Relaxed structures: P-4m2 AlGaAs2(100) [zincblende (110)] on Pm-3m BaSnO3(110)

1 cell of AlGaAs2(100) on 1 of BaSnO3(110), with [010] along [001]; the film is strained by +3.2% and +2.8% in the plane and −1.5% along its normal. The learned potential PET-MAD placed the film on the substrate, for up to three pairs of terminations. DFT then relaxed up to 6 Å on each side of the interface, with the rest of the substrate held and the rest of the film rigid, and the same atoms of each slab alone.

The interface (6 Al, 12 As, 7 Ba, 6 Ga, 21 O and 7 Sn atoms), relaxed in r2SCAN+rVV10:
59
Lattice="4.1233 0 0 0 5.8312 0 0 0 57.6" pbc="T T F"
O 2.063 4.471 7.106
Ba 0.001 5.684 8.115
O 0.001 2.621 8.258
Sn 2.063 2.974 8.356
O 2.062 1.304 9.554
O 2.058 4.23 9.927
O 4.123 0.017 11.185
Ba 4.121 2.889 11.236
Sn 2.061 5.826 11.19
O 2.062 1.458 12.659
O 2.062 4.373 12.659
Ba 0 0 14.116
O 0 2.916 14.116
Sn 2.062 2.916 14.116
O 2.062 1.458 15.574
O 2.062 4.373 15.574
O 0 0 17.032
Sn 2.062 0 17.032
Ba 0 2.916 17.032
O 2.062 1.458 18.49
O 2.062 4.373 18.49
Ba 0 0 19.948
O 0 2.916 19.948
Sn 2.062 2.916 19.948
O 2.062 1.458 21.405
O 2.062 4.373 21.405
Ba 4.121 2.909 22.82
O 4.122 0.019 22.862
Sn 2.06 5.819 22.869
O 2.056 4.303 24.233
O 2.061 1.263 24.51
O 4.118 2.867 25.536
Sn 2.055 2.914 25.692
Ba 0 5.715 25.896
O 2.078 4.305 27.154
As 0.054 1.998 28.605
Al 2.107 3.428 28.72
Ga 0.055 0.556 30.578
As 2.116 4.975 30.618
As 0.049 2.035 32.568
Al 2.111 3.453 32.561
Ga 0.047 0.55 34.537
As 2.11 4.939 34.537
As 0.05 2.047 36.506
Al 2.11 3.462 36.506
Ga 0.047 0.55 38.475
As 2.11 4.939 38.475
As 0.05 2.047 40.444
Al 2.11 3.462 40.444
Ga 0.047 0.55 42.414
As 2.11 4.939 42.413
As 0.05 2.047 44.382
Al 2.11 3.462 44.383
Ga 0.052 0.54 46.334
As 2.114 4.923 46.365
As 0.053 2.06 48.312
Al 2.116 3.474 48.402
Ga 0.05 0.137 49.807
As 2.114 4.81 50.477

The strained slab of P-4m2 AlGaAs2(100) [zincblende (110)] alone (6 Al, 12 As and 6 Ga atoms), relaxed in r2SCAN+rVV10:
24
Lattice="4.1233 0 0 0 5.8312 0 0 0 35.84" pbc="T T F"
As 0.036 1.867 6.894
Al 2.098 3.027 7.539
Ga 0.038 0.539 8.979
As 2.1 4.941 9.04
As 0.039 1.992 11.008
Al 2.1 3.431 11.029
Ga 0.038 0.527 12.995
As 2.101 4.915 12.995
As 0.04 2.024 14.964
Al 2.1 3.438 14.965
Ga 0.038 0.527 16.933
As 2.101 4.915 16.933
As 0.04 2.024 18.902
Al 2.1 3.438 18.903
Ga 0.038 0.527 20.872
As 2.101 4.915 20.871
As 0.04 2.024 22.84
Al 2.1 3.438 22.841
Ga 0.043 0.516 24.792
As 2.105 4.9 24.823
As 0.044 2.037 26.77
Al 2.107 3.45 26.86
Ga 0.041 0.113 28.265
As 2.105 4.787 28.935

The interface (6 Al, 12 As, 7 Ba, 6 Ga, 21 O and 7 Sn atoms), relaxed in r2SCAN+rVV10:
59
Lattice="4.1233 0 0 0 5.8312 0 0 0 57.6" pbc="T T F"
O 2.063 4.471 7.087
Ba 0.001 5.684 8.095
O 0.001 2.621 8.239
Sn 2.063 2.974 8.336
O 2.062 1.304 9.534
O 2.058 4.23 9.907
O 4.123 0.017 11.166
Ba 4.121 2.889 11.217
Sn 2.061 5.826 11.17
O 2.062 1.458 12.639
O 2.062 4.373 12.639
Ba 0 0 14.097
O 0 2.916 14.097
Sn 2.062 2.916 14.097
O 2.062 1.458 15.555
O 2.062 4.373 15.555
O 0 0 17.012
Sn 2.062 0 17.012
Ba 0 2.916 17.012
O 2.062 1.458 18.47
O 2.062 4.373 18.47
Ba 0 0 19.928
O 0 2.916 19.928
Sn 2.062 2.916 19.928
O 2.062 1.458 21.386
O 2.062 4.373 21.386
O 4.122 0.022 22.837
Ba 4.122 2.91 22.799
Sn 2.061 5.822 22.851
O 2.058 4.296 24.196
O 2.061 1.257 24.501
O 4.12 2.847 25.515
Sn 2.058 2.918 25.663
Ba 0 5.696 25.892
O 2.07 4.295 27.112
As 0.035 1.937 28.6
Ga 2.092 3.348 28.797
Al 0.034 0.529 30.596
As 2.095 4.95 30.641
As 0.031 2.002 32.589
Ga 2.092 3.427 32.589
Al 0.029 0.509 34.556
As 2.092 4.926 34.556
As 0.029 1.986 36.525
Ga 2.09 3.429 36.525
Al 0.029 0.509 38.494
As 2.092 4.926 38.494
As 0.029 1.986 40.463
Ga 2.09 3.429 40.463
Al 0.029 0.509 42.432
As 2.092 4.926 42.432
As 0.029 1.986 44.401
Ga 2.09 3.429 44.401
Al 0.03 0.496 46.363
As 2.092 4.897 46.38
As 0.035 2.005 48.341
Ga 2.097 3.437 48.407
Al 0.028 0.101 49.856
As 2.091 4.766 50.49

The strained slab of P-4m2 AlGaAs2(100) [zincblende (110)] alone (6 Al, 12 As and 6 Ga atoms), relaxed in r2SCAN+rVV10:
24
Lattice="4.1233 0 0 0 5.8312 0 0 0 35.84" pbc="T T F"
As 0.022 1.86 6.906
Ga 2.083 3.012 7.58
Al 0.023 0.521 8.982
As 2.084 4.937 9.065
As 0.024 1.972 11.014
Ga 2.085 3.412 11.046
Al 0.021 0.501 12.999
As 2.084 4.918 12.999
As 0.022 1.978 14.968
Ga 2.082 3.421 14.969
Al 0.021 0.501 16.938
As 2.084 4.918 16.937
As 0.022 1.978 18.906
Ga 2.082 3.421 18.907
Al 0.021 0.501 20.876
As 2.084 4.918 20.875
As 0.022 1.978 22.845
Ga 2.082 3.421 22.845
Al 0.022 0.487 24.806
As 2.084 4.888 24.823
As 0.027 1.996 26.784
Ga 2.09 3.429 26.85
Al 0.02 0.093 28.3
As 2.084 4.758 28.934
